Relaxed structures: P63/mmc MoS2(0001) on Pnma GdScO3(110)

6 cells of MoS2(0001) on 1 of GdScO3(110), with [1-100] along [001]; the film is strained by +2.6% and −0.9% in the plane and +0.2% along its normal. The learned potential PET-MAD placed the film on the substrate, for up to three pairs of terminations. DFT then relaxed up to 6 Å on each side of the interface, with the rest of the substrate held and the rest of the film rigid, and the same atoms of each slab alone.

The interface (16 Gd, 24 Mo, 48 O, 48 S and 16 Sc atoms), relaxed in r2SCAN+rVV10:
152
Lattice="5.4513 0 0 0 9.773 0 0 0 56" pbc="T T F"
Gd 5.375 0.521 6.854
O 0.87 8.329 6.942
O 3.296 0.3 7.027
O 4.714 2.641 7.352
Sc 2.9 2.1 8.023
Sc 0.083 6.921 8.051
O 1.106 0.939 8.599
Gd 2.503 8.824 8.72
O 2.061 3.769 8.794
O 4.594 5.444 9.111
O 1.663 6.761 9.179
O 4.682 8.322 9.244
Gd 0.001 3.383 9.316
O 3.759 1.384 9.676
Sc 2.783 5.214 10.085
Sc 5.447 0.323 10.312
O 1.646 9.017 10.812
O 0.696 2.107 11.131
Gd 0.11 6.95 11.111
O 3.778 3.768 11.306
O 1.114 4.98 11.423
O 3.432 6.636 11.613
Gd 2.821 1.779 11.689
O 4.394 9.528 11.958
Sc 0 3.542 12.498
Sc 2.726 8.429 12.498
O 1.041 7.361 13.099
O 2.046 0.432 13.417
Gd 2.626 5.353 13.37
O 4.41 2.096 13.619
O 1.685 3.303 13.7
Gd 5.352 0.046 13.949
O 4.771 4.967 13.902
O 3.767 7.811 14.221
Sc 2.726 1.857 14.821
Sc 0 6.743 14.821
O 1.685 5.675 15.422
Gd 0.1 3.667 15.693
O 0.68 8.519 15.74
O 3.767 0.41 15.942
O 1.041 1.617 16.023
O 3.406 3.281 16.225
Gd 2.825 8.133 16.272
O 4.41 6.126 16.544
Sc 0 0.171 17.144
Sc 2.726 5.057 17.144
O 1.041 3.989 17.744
Gd 2.626 1.981 18.016
O 2.046 6.834 18.063
O 4.41 8.498 18.265
O 1.685 9.704 18.346
O 4.771 1.595 18.548
Gd 5.352 6.447 18.595
O 3.767 4.44 18.866
Sc 0 3.372 19.467
Sc 2.726 8.258 19.467
O 1.655 2.289 20.055
Gd 0.097 0.257 20.298
O 0.675 5.135 20.395
O 3.833 6.844 20.583
O 1.062 8.002 20.67
O 3.389 9.707 20.819
Gd 2.835 4.824 20.892
O 4.369 2.754 21.154
Sc 2.721 1.69 21.692
Sc 0.06 6.562 21.898
O 1.04 0.649 22.348
Gd 2.728 8.393 22.643
O 2.012 3.433 22.808
O 4.388 5.027 22.805
O 1.873 6.293 22.857
O 4.814 8.002 23.198
Gd 5.255 2.947 23.257
O 3.843 1.032 23.384
Sc 2.836 4.88 23.959
Sc 0.174 9.663 23.993
O 1.973 9.089 24.638
O 0.559 1.681 25.011
O 3.667 3.485 25.064
Gd 2.674 1.469 25.19
S 4.441 1.733 27.648
S 1.71 3.372 27.633
S 4.449 5.002 27.616
S 1.725 6.629 27.614
S 4.442 8.264 27.621
S 1.712 0.102 27.671
Mo 5.333 0.109 29.195
Mo 2.61 1.744 29.204
Mo 5.335 3.376 29.173
Mo 2.623 5 29.167
Mo 5.345 6.627 29.168
Mo 2.622 8.248 29.181
S 1.717 0.103 30.741
S 4.443 1.749 30.737
S 1.712 3.384 30.727
S 4.444 5.004 30.718
S 1.719 6.62 30.717
S 4.445 8.245 30.728
S 5.325 0.1 33.815
S 2.6 1.729 33.815
S 5.325 3.358 33.815
S 2.6 4.987 33.815
S 5.325 6.615 33.815
S 2.6 8.244 33.815
Mo 1.702 0.1 35.364
Mo 4.428 1.729 35.364
Mo 1.702 3.358 35.364
Mo 4.428 4.987 35.364
Mo 1.702 6.616 35.364
Mo 4.428 8.245 35.364
S 5.327 0.1 36.913
S 2.601 1.729 36.913
S 5.327 3.358 36.913
S 2.601 4.987 36.913
S 5.327 6.616 36.913
S 2.601 8.244 36.913
S 1.7 0.1 40.03
S 4.426 1.729 40.03
S 1.7 3.358 40.03
S 4.426 4.987 40.03
S 1.7 6.616 40.03
S 4.426 8.244 40.03
Mo 5.323 0.099 41.578
Mo 2.598 1.728 41.578
Mo 5.323 3.357 41.578
Mo 2.598 4.986 41.578
Mo 5.323 6.614 41.578
Mo 2.598 8.243 41.578
S 1.699 0.099 43.126
S 4.425 1.728 43.126
S 1.699 3.356 43.126
S 4.425 4.985 43.126
S 1.699 6.614 43.126
S 4.425 8.243 43.126
S 5.337 0.102 46.176
S 2.611 1.73 46.176
S 5.337 3.359 46.176
S 2.611 4.988 46.176
S 5.337 6.617 46.176
S 2.611 8.246 46.176
Mo 1.715 0.1 47.724
Mo 4.44 1.729 47.724
Mo 1.715 3.358 47.724
Mo 4.44 4.987 47.724
Mo 1.715 6.616 47.724
Mo 4.44 8.245 47.724
S 5.338 0.101 49.273
S 2.612 1.73 49.273
S 5.338 3.359 49.273
S 2.612 4.987 49.273
S 5.338 6.616 49.273
S 2.612 8.245 49.273

The strained slab of P63/mmc MoS2(0001) alone (24 Mo and 48 S atoms), relaxed in r2SCAN+rVV10:
72
Lattice="5.4513 0 0 0 9.773 0 0 0 35.84" pbc="T T F"
S 1.723 0.093 7.119
S 4.448 1.723 7.119
S 1.722 3.352 7.119
S 4.448 4.98 7.119
S 1.723 6.609 7.119
S 4.448 8.238 7.119
Mo 5.346 0.093 8.667
Mo 2.62 1.722 8.667
Mo 5.346 3.351 8.667
Mo 2.62 4.979 8.667
Mo 5.346 6.608 8.667
Mo 2.62 8.237 8.667
S 1.723 0.094 10.215
S 4.449 1.722 10.215
S 1.723 3.352 10.216
S 4.449 4.98 10.216
S 1.723 6.609 10.216
S 4.449 8.238 10.215
S 5.363 0.091 13.263
S 2.638 1.72 13.263
S 5.363 3.349 13.263
S 2.638 4.978 13.263
S 5.363 6.607 13.263
S 2.638 8.236 13.263
Mo 1.74 0.092 14.812
Mo 4.465 1.721 14.812
Mo 1.74 3.349 14.812
Mo 4.465 4.978 14.812
Mo 1.74 6.607 14.812
Mo 4.465 8.236 14.812
S 5.364 0.091 16.362
S 2.639 1.72 16.362
S 5.364 3.349 16.362
S 2.639 4.978 16.362
S 5.364 6.607 16.362
S 2.639 8.236 16.362
S 1.738 0.092 19.478
S 4.463 1.721 19.478
S 1.738 3.349 19.478
S 4.463 4.978 19.478
S 1.738 6.607 19.478
S 4.463 8.236 19.478
Mo 5.361 0.091 21.026
Mo 2.636 1.719 21.026
Mo 5.361 3.348 21.026
Mo 2.636 4.977 21.026
Mo 5.361 6.606 21.026
Mo 2.636 8.235 21.026
S 1.737 0.09 22.575
S 4.463 1.719 22.575
S 1.737 3.348 22.575
S 4.463 4.977 22.575
S 1.737 6.605 22.575
S 4.463 8.234 22.575
S 5.375 0.093 25.624
S 2.649 1.722 25.624
S 5.375 3.351 25.624
S 2.649 4.979 25.624
S 5.375 6.608 25.624
S 2.649 8.237 25.624
Mo 1.753 0.092 27.173
Mo 4.478 1.721 27.173
Mo 1.753 3.349 27.173
Mo 4.478 4.978 27.173
Mo 1.753 6.607 27.173
Mo 4.478 8.236 27.173
S 5.376 0.092 28.721
S 2.65 1.721 28.721
S 5.376 3.35 28.721
S 2.65 4.979 28.721
S 5.376 6.608 28.721
S 2.65 8.236 28.721

The interface (16 Gd, 24 Mo, 48 O, 48 S and 16 Sc atoms), relaxed in r2SCAN+rVV10:
152
Lattice="5.4513 0 0 0 9.773 0 0 0 56" pbc="T T F"
O 0.707 5.683 6.786
O 3.465 7.31 7.32
Gd 2.661 5.279 7.352
O 3.905 3.259 7.5
Sc 5.277 6.836 8.037
Sc 2.583 2.095 8.328
O 1.358 0.517 8.535
O 1.79 3.822 8.998
Gd 2.694 8.535 9.013
O 4.29 5.502 9.263
Gd 5.114 3.49 9.414
O 1.557 6.651 9.367
O 4.806 8.36 9.531
O 3.841 1.464 9.737
Sc 0.119 0.343 10.282
Sc 2.611 5.218 10.457
O 1.7 9.027 11.019
O 0.758 2.154 11.17
Gd 0.074 7.066 11.265
O 3.744 3.739 11.457
O 1.027 5.046 11.7
Gd 2.862 1.687 11.841
O 3.398 6.632 11.798
O 4.422 9.542 12.086
Sc 0 3.542 12.68
Sc 2.726 8.429 12.68
O 1.041 7.361 13.28
O 2.046 0.432 13.599
Gd 2.626 5.353 13.551
O 4.41 2.096 13.801
O 1.685 3.303 13.882
Gd 5.352 0.046 14.131
O 4.771 4.967 14.083
O 3.767 7.811 14.402
Sc 2.726 1.857 15.003
Sc 0 6.743 15.003
O 1.685 5.675 15.603
Gd 0.1 3.667 15.874
O 0.68 8.519 15.922
O 3.767 0.41 16.124
O 1.041 1.617 16.204
O 3.406 3.281 16.406
Gd 2.825 8.133 16.454
O 4.41 6.126 16.725
Sc 0 0.171 17.326
Sc 2.726 5.057 17.326
O 1.041 3.989 17.926
Gd 2.626 1.981 18.197
O 2.046 6.834 18.244
O 4.41 8.498 18.447
O 1.685 9.704 18.527
O 4.771 1.595 18.729
Gd 5.352 6.447 18.777
O 3.767 4.44 19.048
Sc 0 3.372 19.648
Sc 2.726 8.258 19.648
O 1.69 2.289 20.282
Gd 0.125 0.335 20.511
O 0.632 5.137 20.579
O 3.735 6.778 20.676
O 1.018 8.028 20.865
Gd 2.792 4.713 21.069
O 3.441 9.646 21.144
O 4.419 2.73 21.305
Sc 5.331 6.577 21.906
Sc 2.839 1.662 22.072
O 1.115 0.565 22.641
O 2.105 3.409 22.854
Gd 2.434 8.292 22.933
O 4.266 5.133 22.967
O 1.548 6.271 23.09
Gd 5.413 3.236 23.329
O 4.601 8.008 23.353
O 4.064 1.45 23.802
Sc 5.35 9.71 24.083
Sc 2.556 4.953 24.278
O 1.262 8.563 24.875
O 0.756 4.487 25.049
Gd 0.011 6.574 25.098
O 3.386 6.232 25.448
S 4.56 1.566 27.711
S 1.835 3.182 27.719
S 4.549 4.798 27.738
S 1.806 6.447 27.717
S 4.552 8.089 27.711
S 1.834 9.725 27.713
Mo 2.713 8.082 29.247
Mo 2.731 1.562 29.272
Mo 0.008 3.187 29.271
Mo 2.718 4.818 29.264
Mo 5.439 6.444 29.275
Mo 0.01 9.712 29.26
S 4.561 1.558 30.813
S 1.832 3.191 30.817
S 4.547 4.815 30.818
S 1.821 6.455 30.807
S 4.542 8.084 30.8
S 1.829 9.702 30.81
S 2.698 1.564 33.897
S 5.424 3.193 33.897
S 2.698 4.822 33.897
S 5.424 6.451 33.897
S 2.698 8.079 33.897
S 5.424 9.708 33.897
Mo 4.526 1.564 35.446
Mo 1.801 3.193 35.446
Mo 4.526 4.822 35.446
Mo 1.801 6.451 35.446
Mo 4.526 8.08 35.446
Mo 1.801 9.709 35.446
S 2.699 1.564 36.996
S 5.425 3.193 36.996
S 2.699 4.822 36.996
S 5.425 6.451 36.996
S 2.699 8.079 36.996
S 5.425 9.708 36.996
S 4.524 1.564 40.112
S 1.799 3.193 40.112
S 4.524 4.822 40.112
S 1.799 6.451 40.112
S 4.524 8.08 40.112
S 1.799 9.709 40.112
Mo 2.696 1.563 41.66
Mo 5.422 3.192 41.66
Mo 2.696 4.821 41.66
Mo 5.422 6.45 41.66
Mo 2.696 8.079 41.66
Mo 5.422 9.707 41.66
S 4.523 1.563 43.209
S 1.798 3.192 43.209
S 4.523 4.82 43.209
S 1.798 6.449 43.209
S 4.523 8.078 43.209
S 1.798 9.707 43.209
S 2.71 1.566 46.258
S 5.436 3.194 46.258
S 2.71 4.823 46.258
S 5.436 6.452 46.258
S 2.71 8.081 46.258
S 5.436 9.71 46.258
Mo 4.539 1.564 47.807
Mo 1.813 3.193 47.807
Mo 4.539 4.822 47.807
Mo 1.813 6.451 47.807
Mo 4.539 8.08 47.807
Mo 1.813 9.709 47.807
S 2.711 1.565 49.355
S 5.436 3.194 49.355
S 2.711 4.823 49.355
S 5.436 6.452 49.355
S 2.711 8.08 49.355
S 5.436 9.709 49.355
